Relaxed structures: R-3m RbErO2(0001) on P-3m1 La2O3(0001)

4 cells of RbErO2(0001) on 3 of La2O3(0001), with [11-20] along [1-100]; the film is strained by −0.8% and −0.8% in the plane and +0.4% along its normal. The learned potential PET-MAD placed the film on the substrate, for up to three pairs of terminations. DFT then relaxed up to 6 Å on each side of the interface, with the rest of the substrate held and the rest of the film rigid, and the same atoms of each slab alone.

The interface (12 Er, 18 La, 51 O and 12 Rb atoms), relaxed in r2SCAN+rVV10:
93
Lattice="0 6.7967 0 -5.8861 -3.3984 0 0 0 51.84" pbc="T T F"
O -3.925 2.262 6.649
O -0.001 2.262 6.649
O -1.963 5.66 6.649
La -1.965 1.127 7.277
La -3.927 4.525 7.277
La -0.003 4.525 7.277
O -5.883 -3.392 8.812
O -3.922 0.007 8.812
O -1.959 3.405 8.812
La -1.965 -1.135 10.306
La -3.927 2.263 10.306
La -0.003 2.263 10.306
O -3.922 -2.265 10.979
O -5.884 1.134 10.979
O -1.96 1.134 10.979
O -1.962 -1.133 12.745
O -3.924 2.266 12.745
O 0 2.266 12.745
La -3.924 -2.266 13.403
La -1.962 1.133 13.403
La 0 4.531 13.403
O -3.924 0 14.894
O 0 0 14.894
O -1.962 3.398 14.894
La -1.962 -1.133 16.384
La -3.924 2.266 16.384
La 0 2.266 16.384
O -3.924 -2.266 17.043
O -1.962 1.133 17.043
O 0 4.531 17.043
O -5.872 -1.134 18.826
O -3.934 2.272 18.827
O -1.968 5.657 18.85
La -5.884 1.125 19.496
La -1.962 1.146 19.492
La -3.927 4.523 19.5
O -3.913 0.047 20.998
O -0.033 0.014 20.995
O -1.944 3.344 20.97
La -1.957 -1.116 22.449
La -3.931 2.246 22.533
La -0.005 2.258 22.535
O -3.901 4.529 23.052
O -0.03 4.532 23.098
O -1.965 1.132 23.187
Rb -1.943 -0.417 26.148
Rb -1.967 2.983 26.153
O -0.904 1.273 27.921
O -0.9 4.67 27.93
O -3.717 -0.426 28.036
O -3.72 2.971 28.037
Er -5.718 -0.426 29.029
Er -5.717 2.971 29.028
Er -2.803 1.272 29.181
Er -2.802 4.672 29.18
O -4.794 -2.126 30.218
O -4.793 1.272 30.218
O -1.778 -0.426 30.272
O -1.777 2.971 30.271
Rb -3.775 -0.427 32.348
Rb -0.832 1.272 32.348
Rb -3.775 2.971 32.348
Rb -0.832 4.67 32.348
O -5.737 -0.427 34.454
O -2.794 1.272 34.454
O -5.737 2.971 34.454
O -2.794 4.671 34.454
Er -4.756 -2.126 35.595
Er -1.813 -0.427 35.595
Er -4.756 1.272 35.595
Er -1.813 2.971 35.595
O -3.776 -0.427 36.736
O -0.832 1.272 36.736
O -3.776 2.971 36.736
O -0.832 4.67 36.736
Rb -5.737 -0.427 38.841
Rb -2.794 1.272 38.841
Rb -5.737 2.971 38.841
Rb -2.794 4.67 38.841
O -4.723 -2.128 40.945
O -1.849 -0.429 40.896
O -4.723 1.27 40.945
O -1.849 2.969 40.896
Er -0.824 1.27 42.041
Er -0.824 4.668 42.041
Er -3.789 -0.429 42.185
Er -3.789 2.969 42.185
O -5.792 -0.429 43.2
O -5.792 2.97 43.2
O -2.731 1.27 43.299
O -2.731 4.669 43.299
Rb -1.688 -0.429 45.15
Rb -1.688 2.97 45.15

The strained slab of R-3m RbErO2(0001) alone (12 Er, 24 O and 12 Rb atoms), relaxed in r2SCAN+rVV10:
48
Lattice="0 6.7967 0 -5.8861 -3.3984 0 0 0 33.6" pbc="T T F"
Rb -1.949 -0.433 7.358
Rb -1.949 2.965 7.358
O -0.907 1.267 9.132
O -0.907 4.665 9.132
O -3.723 -0.432 9.239
O -3.723 2.966 9.239
Er -5.722 -0.432 10.239
Er -5.722 2.966 10.239
Er -2.808 1.267 10.383
Er -2.808 4.665 10.383
O -4.797 -2.131 11.425
O -4.797 1.267 11.425
O -1.783 -0.432 11.478
O -1.783 2.966 11.478
Rb -3.777 -0.433 13.555
Rb -0.834 1.267 13.555
Rb -3.777 2.966 13.555
Rb -0.834 4.665 13.555
O -5.739 -0.432 15.661
O -2.796 1.267 15.661
O -5.739 2.966 15.661
O -2.796 4.666 15.661
Er -4.758 -2.131 16.801
Er -1.815 -0.432 16.801
Er -4.758 1.267 16.801
Er -1.815 2.966 16.801
O -3.777 -0.432 17.942
O -0.834 1.267 17.942
O -3.777 2.966 17.942
O -0.834 4.665 17.942
Rb -5.739 -0.433 20.047
Rb -2.796 1.267 20.047
Rb -5.739 2.966 20.047
Rb -2.796 4.665 20.047
O -1.85 -0.434 22.102
O -1.85 2.964 22.102
O -4.725 -2.133 22.152
O -4.725 1.265 22.152
Er -0.826 1.264 23.247
Er -0.826 4.663 23.247
Er -3.791 -0.434 23.392
Er -3.791 2.964 23.392
O -5.794 -0.434 24.406
O -5.794 2.964 24.406
O -2.732 1.265 24.506
O -2.732 4.664 24.506
Rb -1.69 -0.434 26.356
Rb -1.69 2.965 26.356
